Relaxed point defects in Ti4CN3 (Pm-3m)

Each is one defect in a periodic cell, named by the atoms that it adds and removes. Nearby atoms may have rearranged, and its site needn't be the most stable one. Unless it was free, the lattice is the bulk crystal's, which may come from another functional.

Ru in place of one Ti atom (C9N27RuTi35), relaxed in LDA:
72
Lattice="0 -4.1922 -8.3845 -8.3845 0 4.1922 -4.1922 8.3845 0" pbc="T T T"
Ti -4.192 -2.083 -6.29
C -2.12 -2.098 -6.29
Ti -6.303 -0.005 -6.278
N -4.185 -0.002 -6.29
Ti -2.069 -0.011 -6.289
Ti -4.197 2.046 -6.299
C -6.29 2.096 -6.289
Ti -6.277 4.192 -6.277
N -4.194 4.166 -6.287
N -8.384 -2.092 -4.218
Ti -6.306 -2.1 -4.189
N -4.192 -2.096 -4.192
Ti -2.078 -2.093 -4.195
N -10.471 -0.007 -4.185
Ti -8.387 0.012 -4.206
N -6.294 -0.008 -4.187
Ti -4.191 0.007 -4.181
N -2.09 -0.008 -4.201
Ti -10.471 2.103 -4.182
N -8.383 2.094 -4.187
Ti -6.288 2.096 -4.192
N -4.193 2.098 -4.197
Ti -2.106 2.089 -4.202
N -10.487 4.2 -4.183
Ti -8.386 4.185 -4.204
N -6.283 4.2 -4.197
Ti -4.19 4.181 -4.178
N -4.192 6.284 -4.167
Ru -8.384 -2.096 -2.096
C -6.265 -2.094 -2.094
N -8.382 0.026 -2.097
Ti -6.3 0 -2.107
N -4.196 -0.004 -2.092
Ti -2.09 0.001 -2.102
C -10.481 2.096 -2.096
Ti -8.379 2.146 -2.086
C -6.287 2.096 -2.096
Ti -4.193 2.1 -2.096
C -2.096 2.096 -2.096
Ti -10.508 4.203 -2.096
N -8.392 4.194 -2.095
Ti -6.274 4.197 -2.106
N -4.19 4.194 -2.096
Ti -8.384 6.276 -2.095
C -6.297 6.289 -2.097
Ti -4.195 6.281 -2.05
Ti -8.383 0 0.005
N -6.292 -0.006 -0.007
Ti -4.192 0 0
N -2.092 0.006 0.007
Ti -0.002 0 -0.005
N -8.385 2.096 -0.003
Ti -6.284 2.083 -0.01
N -4.187 2.095 0.001
Ti -2.083 2.084 0.001
N -10.49 4.199 -0.007
Ti -8.388 4.199 0.011
N -6.288 4.192 0
Ti -4.188 4.186 -0.011
Ti -10.493 6.301 -0.001
N -8.39 6.289 -0.001
Ti -6.293 6.301 0.01
N -4.192 6.288 0.003
N -8.384 0 2.096
Ti -6.295 -0.001 2.102
N -4.189 0.004 2.092
Ti -8.381 2.104 2.05
C -6.279 2.095 2.097
Ti -10.481 4.192 2.096
N -8.387 4.19 2.096
C -10.481 6.289 2.096
Ti -8.383 6.285 2.096

Ru in place of one C atom (C8N27RuTi36), relaxed in LDA:
72
Lattice="0 -4.1922 -8.3845 -8.3845 0 4.1922 -4.1922 8.3845 0" pbc="T T T"
N -2.1 -0.009 -8.379
Ti -4.196 -2.101 -6.316
C -2.139 -2.108 -6.293
N -4.201 -0.005 -6.293
Ti -2.124 -0.003 -6.284
C -6.291 2.099 -6.286
Ti -4.212 2.077 -6.286
Ti -6.31 4.174 -6.283
N -4.219 4.166 -6.286
Ti -6.297 -2.089 -4.364
N -8.411 -2.098 -4.219
N -4.179 -2.095 -4.215
Ti -2.096 -2.096 -4.192
Ti -8.364 -0.029 -4.161
N -6.29 0.027 -4.218
Ti -4.222 -0.031 -4.172
N -2.096 -0.004 -4.19
Ti -10.476 2.068 -4.189
N -8.383 2.096 -4.188
Ti -6.294 2.118 -4.21
N -4.192 2.096 -4.192
Ti -2.091 2.074 -4.174
Ti -12.545 4.213 -4.163
N -10.482 4.169 -4.206
Ti -8.418 4.225 -4.159
N -6.288 4.196 -4.194
Ti -4.163 4.224 -4.213
N -4.206 6.287 -4.169
Ti -8.556 -2.105 -2.103
Ru -6.288 -2.096 -2.096
N -8.407 0.014 -2.097
N -4.166 0.026 -2.098
Ti -2.074 0.018 -2.102
Ti -6.281 0.172 -2.105
C -10.485 2.053 -2.084
Ti -8.384 2.096 -2.096
C -6.284 2.139 -2.108
Ti -4.173 2.115 -2.099
C -2.094 2.094 -2.099
Ti -10.488 4.021 -2.088
N -8.362 4.179 -2.095
Ti -6.26 4.196 -2.101
N -4.183 4.198 -2.092
Ti -8.213 6.297 -2.089
C -6.245 6.3 -2.092
Ti -4.189 6.293 -2.068
Ti -8.351 -0.033 -0.033
N -6.287 0.023 0.014
Ti -4.224 -0.021 -0.029
N -2.096 0 0
N -8.386 2.096 -0.004
Ti -6.293 2.124 -0.003
N -4.198 2.1 -0.009
Ti -2.115 2.094 -0.02
N -10.479 4.166 0.026
Ti -8.405 4.222 -0.031
N -6.284 4.201 -0.005
Ti -4.192 4.192 0
N -8.358 6.29 0.027
Ti -6.269 6.291 0.02
N -4.187 6.284 0.009
Ti -10.472 6.281 0.172
N -8.38 0.002 2.096
Ti -6.288 0 2.096
N -4.196 -0.002 2.096
Ti -8.403 2.091 2.074
C -6.3 2.1 2.053
Ti -10.478 4.173 2.115
N -8.384 4.192 2.096
Ti -6.291 4.212 2.077
C -10.469 6.284 2.139
Ti -8.366 6.294 2.118

Ru in place of one N atom (C9N26RuTi36), relaxed in LDA:
72
Lattice="0 -4.1922 -8.3845 -8.3845 0 4.1922 -4.1922 8.3845 0" pbc="T T T"
Ti -4.2 -2.104 -6.279
C -2.093 -2.098 -6.287
N -4.189 0.002 -6.287
Ti -2.085 -0.009 -6.26
C -6.284 2.102 -6.288
Ti -4.177 2.108 -6.295
Ti -6.285 4.194 -6.287
N -4.205 4.191 -6.258
N -8.404 -2.075 -4.193
N -4.165 -2.061 -4.191
Ti -2.071 -2.073 -4.194
Ti -6.281 -1.896 -4.199
Ti -8.381 0.002 -4.191
Ti -4.159 0.014 -4.197
N -2.094 0.002 -4.189
N -6.278 0.058 -4.199
Ti -10.481 1.903 -4.184
N -8.358 2.079 -4.189
Ti -6.265 2.094 -4.193
N -4.179 2.104 -4.186
Ti -2.085 2.07 -4.181
Ru -10.478 4.196 -4.191
Ti -8.205 4.208 -4.189
N -6.237 4.2 -4.186
Ti -4.202 4.204 -4.173
Ti -8.369 -2.11 -2.112
C -6.282 -2.081 -2.088
Ti -4.201 -2.1 -2.109
N -8.381 0.002 -2.101
Ti -6.294 0.016 -2.081
N -4.194 0.008 -2.104
Ti -2.106 -0.001 -2.116
C -10.478 2.082 -2.078
Ti -8.388 2.112 -2.109
C -6.281 2.105 -2.098
Ti -4.189 2.099 -2.095
C -2.097 2.092 -2.091
N -8.356 4.195 -2.063
Ti -6.272 4.197 -2.074
N -4.183 4.188 -2.085
C -6.285 6.29 -2.095
Ti -4.177 6.295 -2.081
Ti -10.464 4.19 -1.894
N -6.293 0.009 -0.053
N -8.374 -2.093 0.001
Ti -8.412 -0.008 -0.019
Ti -4.176 -0.008 -0.017
N -2.142 -0.004 -0.004
Ti -0.174 -0.013 -0.001
N -8.381 2.098 0.001
Ti -6.293 2.126 -0.008
N -4.198 2.092 -0.004
Ti -2.112 2.102 0.003
N -2.099 4.14 0.009
Ti -8.349 4.203 0.021
N -6.283 4.194 -0.001
Ti -4.218 4.182 0.007
Ti -10.477 6.29 0.001
N -8.388 6.289 0.001
Ti -6.308 6.269 0.004
N -4.213 6.257 0.001
N -10.469 4.187 0.056
Ti -6.298 0.005 1.899
N -8.407 0.001 2.066
N -4.173 0.005 2.068
Ti -8.373 2.084 2.112
C -6.283 2.114 2.081
Ti -10.467 4.18 2.084
N -8.38 4.194 2.103
Ti -6.292 4.205 2.07
C -10.48 6.277 2.09
Ti -8.393 6.306 2.114
